Relaxed structures from a DFT study of CH3N(CH3)CCH adsorbed on Al/Ni-terminated NiAl(110)

They can include metastable forms and reference structures, such as a clean host or a free molecule. Learned potentials proposed many of the starting structures, and made any amorphous part.

A slab (Al32C4H7NNi32), relaxed in rev-vdW-DF2 with the first 32 atoms held:
76
Lattice="9.9787 0 0 -3.3262 9.408 0 0 0 25" pbc="T T F"
Ni 0 0 6
Al 2.495 0 6
Ni 4.989 0 6
Al 7.484 0 6
Al -0.832 2.352 6
Ni 1.663 2.352 6
Al 4.158 2.352 6
Ni 6.652 2.352 6
Ni -1.663 4.704 6
Al 0.832 4.704 6
Ni 3.326 4.704 6
Al 5.821 4.704 6
Al -2.495 7.056 6
Ni 0 7.056 6
Al 2.495 7.056 6
Ni 4.989 7.056 6
Al 0.832 1.176 8.037
Ni 3.326 1.176 8.037
Al 5.821 1.176 8.037
Ni 8.316 1.176 8.037
Ni 0 3.528 8.037
Al 2.495 3.528 8.037
Ni 4.989 3.528 8.037
Al 7.484 3.528 8.037
Al -0.832 5.88 8.037
Ni 1.663 5.88 8.037
Al 4.158 5.88 8.037
Ni 6.653 5.88 8.037
Ni -1.663 8.232 8.037
Al 0.832 8.232 8.037
Ni 3.326 8.232 8.037
Al 5.821 8.232 8.037
Ni 0.008 0 10.013
Ni 1.659 2.345 10.011
Al -0.831 2.351 10.04
Al 4.168 2.351 10.016
Ni 6.662 2.363 10.017
Ni -1.663 4.705 10.021
Al 0.831 4.701 10.047
Ni 3.352 4.719 10.046
Al -2.494 7.051 10.03
Al 5.834 4.705 10.052
Ni 4.945 7.03 10.102
Ni 0.039 7.072 10.112
Al 2.488 7.054 10.092
Al -0.838 9.406 10.05
Ni 1.646 9.383 10.071
Al 4.155 9.404 10.066
Ni 3.32 1.236 11.925
Ni 8.342 1.21 11.974
Ni -0.01 3.498 11.968
Ni 5.003 3.502 11.952
Ni 1.7 5.781 12.048
Ni 6.688 5.88 11.968
Ni -1.7 8.208 11.963
Al 5.838 1.193 12.1
Al 2.494 3.498 12.084
Al -0.816 5.858 12.147
Ni 3.39 8.24 12.053
Al 5.845 8.248 12.104
Al 0.841 1.167 12.158
Al 7.49 3.533 12.167
Al 4.249 5.8 12.33
Al 0.704 8.342 12.271
C 2.59 6.809 13.465
C 2.079 8.088 13.687
N 3.647 6.172 14.306
H 2.471 4.424 14.517
H 4.726 7.968 14.602
H 2.291 8.656 14.604
C 3.152 5.041 15.117
C 4.43 7.075 15.17
H 4.004 4.432 15.451
H 5.33 6.545 15.51
H 2.593 5.421 15.989
H 3.838 7.39 16.046

A slab (Al32C4H7NNi32), relaxed in rev-vdW-DF2 with the first 32 atoms held:
76
Lattice="9.9787 0 0 -3.3262 9.408 0 0 0 25" pbc="T T F"
Ni 0 0 6
Al 2.495 0 6
Ni 4.989 0 6
Al 7.484 0 6
Al -0.832 2.352 6
Ni 1.663 2.352 6
Al 4.158 2.352 6
Ni 6.652 2.352 6
Ni -1.663 4.704 6
Al 0.832 4.704 6
Ni 3.326 4.704 6
Al 5.821 4.704 6
Al -2.495 7.056 6
Ni 0 7.056 6
Al 2.495 7.056 6
Ni 4.989 7.056 6
Al 0.832 1.176 8.037
Ni 3.326 1.176 8.037
Al 5.821 1.176 8.037
Ni 8.316 1.176 8.037
Ni 0 3.528 8.037
Al 2.495 3.528 8.037
Ni 4.989 3.528 8.037
Al 7.484 3.528 8.037
Al -0.832 5.88 8.037
Ni 1.663 5.88 8.037
Al 4.158 5.88 8.037
Ni 6.653 5.88 8.037
Ni -1.663 8.232 8.037
Al 0.832 8.232 8.037
Ni 3.326 8.232 8.037
Al 5.821 8.232 8.037
Ni 4.999 0.007 10.015
Al 7.48 0.007 10.037
Ni 6.654 2.346 10.02
Ni 1.663 2.351 10.017
Al 4.158 2.351 10.048
Al 9.142 2.354 10.038
Al 0.836 4.696 10.044
Ni 3.328 4.703 10.016
Al 2.491 7.062 10.031
Ni 4.989 7.068 10.022
Ni 6.65 9.398 10.034
Ni -1.67 4.736 10.093
Al 5.821 4.708 10.072
Ni -0.028 7.042 10.085
Al -2.494 7.054 10.121
Al -0.835 9.401 10.083
Ni 1.692 5.888 11.941
Ni 3.351 1.214 11.988
Ni 8.319 1.173 11.961
Ni 0 3.501 11.958
Ni 4.965 3.497 11.983
Ni 3.333 8.231 11.955
Al 7.471 3.488 12.147
Ni 6.529 5.779 12.13
Al 4.123 5.865 12.148
Al 5.797 8.246 12.082
Al 0.871 8.265 12.116
Ni -1.615 8.37 12.147
Al 0.837 1.214 12.15
Al 5.829 1.173 12.169
Al 2.488 3.534 12.159
Al -0.753 5.822 12.181
C 7.048 7.304 13.412
C -1.663 6.741 13.735
H 6.471 7.693 14.272
H 0.498 5.605 14.539
N -1.209 6.732 15.018
C 0.104 6.215 15.364
H 0.822 7.034 15.557
H -1.995 8.532 15.818
C -1.906 7.46 16.07
H 7.062 7.055 16.235
H 0.04 5.582 16.264
H -1.341 7.367 17.005

A slab (Al32C4H7NNi32), relaxed in rev-vdW-DF2 with the first 32 atoms held:
76
Lattice="9.9787 0 0 -3.3262 9.408 0 0 0 25" pbc="T T F"
Ni 0 0 6
Al 2.495 0 6
Ni 4.989 0 6
Al 7.484 0 6
Al -0.832 2.352 6
Ni 1.663 2.352 6
Al 4.158 2.352 6
Ni 6.652 2.352 6
Ni -1.663 4.704 6
Al 0.832 4.704 6
Ni 3.326 4.704 6
Al 5.821 4.704 6
Al -2.495 7.056 6
Ni 0 7.056 6
Al 2.495 7.056 6
Ni 4.989 7.056 6
Al 0.832 1.176 8.037
Ni 3.326 1.176 8.037
Al 5.821 1.176 8.037
Ni 8.316 1.176 8.037
Ni 0 3.528 8.037
Al 2.495 3.528 8.037
Ni 4.989 3.528 8.037
Al 7.484 3.528 8.037
Al -0.832 5.88 8.037
Ni 1.663 5.88 8.037
Al 4.158 5.88 8.037
Ni 6.653 5.88 8.037
Ni -1.663 8.232 8.037
Al 0.832 8.232 8.037
Ni 3.326 8.232 8.037
Al 5.821 8.232 8.037
Ni 4.972 0.006 10.011
Al 7.463 0.014 10.042
Al 9.142 2.35 10.016
Ni 1.658 2.353 10.016
Ni 6.64 2.366 10.011
Ni -1.641 4.737 10.045
Al 0.841 4.697 10.044
Ni 3.323 4.708 10.016
Ni -0.026 7.024 10.047
Al 2.494 7.062 10.016
Al 4.149 2.358 10.051
Al 5.831 4.729 10.096
Ni 5.014 7.073 10.071
Al 7.481 7.057 10.121
Al -0.852 9.39 10.098
Ni 6.644 9.379 10.07
Ni 8.292 1.235 11.941
Ni -0.012 3.485 11.934
Ni 1.698 5.905 11.934
Ni 3.262 8.235 11.942
Ni 3.335 1.216 11.988
Ni 4.955 3.507 11.987
Al 0.83 1.212 12.135
Al 7.458 3.524 12.096
Al 4.121 5.869 12.135
Al 0.827 8.257 12.098
Al 5.678 8.333 12.149
Al 5.809 1.184 12.161
Al 2.479 3.538 12.162
Al -0.705 5.788 12.242
Ni 6.593 5.829 12.184
Ni -1.634 8.3 12.187
C -2.074 6.751 13.4
C 6.794 7.555 13.608
N -1.183 6.117 14.381
H 7.561 4.416 14.587
H 0.017 7.842 14.588
H 6.482 7.786 14.643
C 8.164 5.087 15.215
C -0.418 7.052 15.216
H -1.032 4.503 15.719
H 0.391 6.504 15.72
H 7.498 5.544 15.97
H -1.068 7.53 15.971

A slab (Al32C4H7NNi32), relaxed in rev-vdW-DF2 with the first 32 atoms held:
76
Lattice="9.9787 0 0 -3.3262 9.408 0 0 0 25" pbc="T T F"
Ni 0 0 6
Al 2.495 0 6
Ni 4.989 0 6
Al 7.484 0 6
Al -0.832 2.352 6
Ni 1.663 2.352 6
Al 4.158 2.352 6
Ni 6.652 2.352 6
Ni -1.663 4.704 6
Al 0.832 4.704 6
Ni 3.326 4.704 6
Al 5.821 4.704 6
Al -2.495 7.056 6
Ni 0 7.056 6
Al 2.495 7.056 6
Ni 4.989 7.056 6
Al 0.832 1.176 8.037
Ni 3.326 1.176 8.037
Al 5.821 1.176 8.037
Ni 8.316 1.176 8.037
Ni 0 3.528 8.037
Al 2.495 3.528 8.037
Ni 4.989 3.528 8.037
Al 7.484 3.528 8.037
Al -0.832 5.88 8.037
Ni 1.663 5.88 8.037
Al 4.158 5.88 8.037
Ni 6.653 5.88 8.037
Ni -1.663 8.232 8.037
Al 0.832 8.232 8.037
Ni 3.326 8.232 8.037
Al 5.821 8.232 8.037
Ni 0 0.012 10.022
Al 7.481 0.006 10.031
Ni 1.661 2.342 10.034
Ni 6.663 2.359 10.015
Al 9.143 2.359 10.037
Ni -1.661 4.698 10.02
Al 0.827 4.706 10.037
Ni 3.326 4.703 10.017
Al 5.821 4.703 10.048
Al 2.5 7.048 10.044
Ni 4.992 7.055 10.016
Al 4.155 2.345 10.083
Al -2.495 7.06 10.072
Ni -0.007 7.088 10.093
Al -0.831 9.406 10.121
Ni 1.636 9.393 10.085
Ni 3.355 8.24 11.94
Ni 8.323 1.174 11.955
Ni 0.004 3.525 11.961
Ni 5.015 3.566 11.989
Ni 6.628 5.849 11.983
Ni 1.663 5.853 11.957
Al 0.807 1.19 12.082
Al 5.861 1.208 12.116
Ni 3.375 1.314 12.149
Al -0.844 5.839 12.147
Ni -1.785 8.13 12.131
Al 5.787 8.217 12.148
Al 7.493 3.525 12.169
Al 2.501 3.566 12.15
Al 4.151 5.885 12.16
Al 0.91 8.174 12.181
C 2.057 0.248 13.412
C -0.003 9.09 13.735
H 1.479 0.636 14.272
H 2.157 7.952 14.542
N 0.448 9.075 15.02
C 1.766 8.569 15.364
H 2.48 9.395 15.542
H 2.987 1.465 15.827
C 3.074 0.392 16.073
H -1.264 9.393 16.231
H 1.712 7.947 16.271
H 3.636 0.292 17.009

A slab (Al32C4H7NNi32), relaxed in rev-vdW-DF2 with the first 32 atoms held:
76
Lattice="9.9787 0 0 -3.3262 9.408 0 0 0 25" pbc="T T F"
Ni 0 0 6
Al 2.495 0 6
Ni 4.989 0 6
Al 7.484 0 6
Al -0.832 2.352 6
Ni 1.663 2.352 6
Al 4.158 2.352 6
Ni 6.652 2.352 6
Ni -1.663 4.704 6
Al 0.832 4.704 6
Ni 3.326 4.704 6
Al 5.821 4.704 6
Al -2.495 7.056 6
Ni 0 7.056 6
Al 2.495 7.056 6
Ni 4.989 7.056 6
Al 0.832 1.176 8.037
Ni 3.326 1.176 8.037
Al 5.821 1.176 8.037
Ni 8.316 1.176 8.037
Ni 0 3.528 8.037
Al 2.495 3.528 8.037
Ni 4.989 3.528 8.037
Al 7.484 3.528 8.037
Al -0.832 5.88 8.037
Ni 1.663 5.88 8.037
Al 4.158 5.88 8.037
Ni 6.653 5.88 8.037
Ni -1.663 8.232 8.037
Al 0.832 8.232 8.037
Ni 3.326 8.232 8.037
Al 5.821 8.232 8.037
Ni 5.007 0.018 10.05
Al 7.513 0.008 10.043
Ni 6.655 2.349 10.031
Al 9.15 2.323 10.044
Ni 1.661 2.352 10.02
Al 4.163 2.376 10.034
Al 5.798 4.69 10.032
Ni 8.301 4.68 10.046
Ni 0.014 7.049 10.038
Ni 4.989 7.058 10.019
Al 2.516 0 10.063
Al 0.82 4.71 10.079
Ni 3.278 4.736 10.084
Al -2.487 7.037 10.064
Al 2.486 7.064 10.08
Ni -3.27 9.37 10.084
Ni 6.595 5.808 11.949
Ni 3.374 1.249 11.954
Ni 8.334 1.163 11.994
Ni -0.03 3.459 11.967
Ni 4.983 3.531 11.987
Ni -1.6 8.194 12.018
Ni 3.382 8.285 11.966
Al 0.858 1.165 12.149
Al 2.481 3.512 12.125
Al -0.896 5.798 12.135
Ni 1.645 5.891 12.09
Al 4.167 5.899 12.12
Al 5.841 8.21 12.146
Al 5.843 1.197 12.199
Al 7.471 3.499 12.197
Al 0.89 8.311 12.155
C -0.493 7.39 13.509
C 0.66 6.557 13.697
H 2.87 5.362 14.447
H -1.027 7.747 14.395
N 1.033 6.218 14.963
C 2.123 5.303 15.248
H 1.772 4.255 15.318
H -0.837 6.132 15.971
C 0.176 6.551 16.098
H 2.605 5.583 16.196
H 0.09 7.641 16.228
H 0.614 6.128 17.009
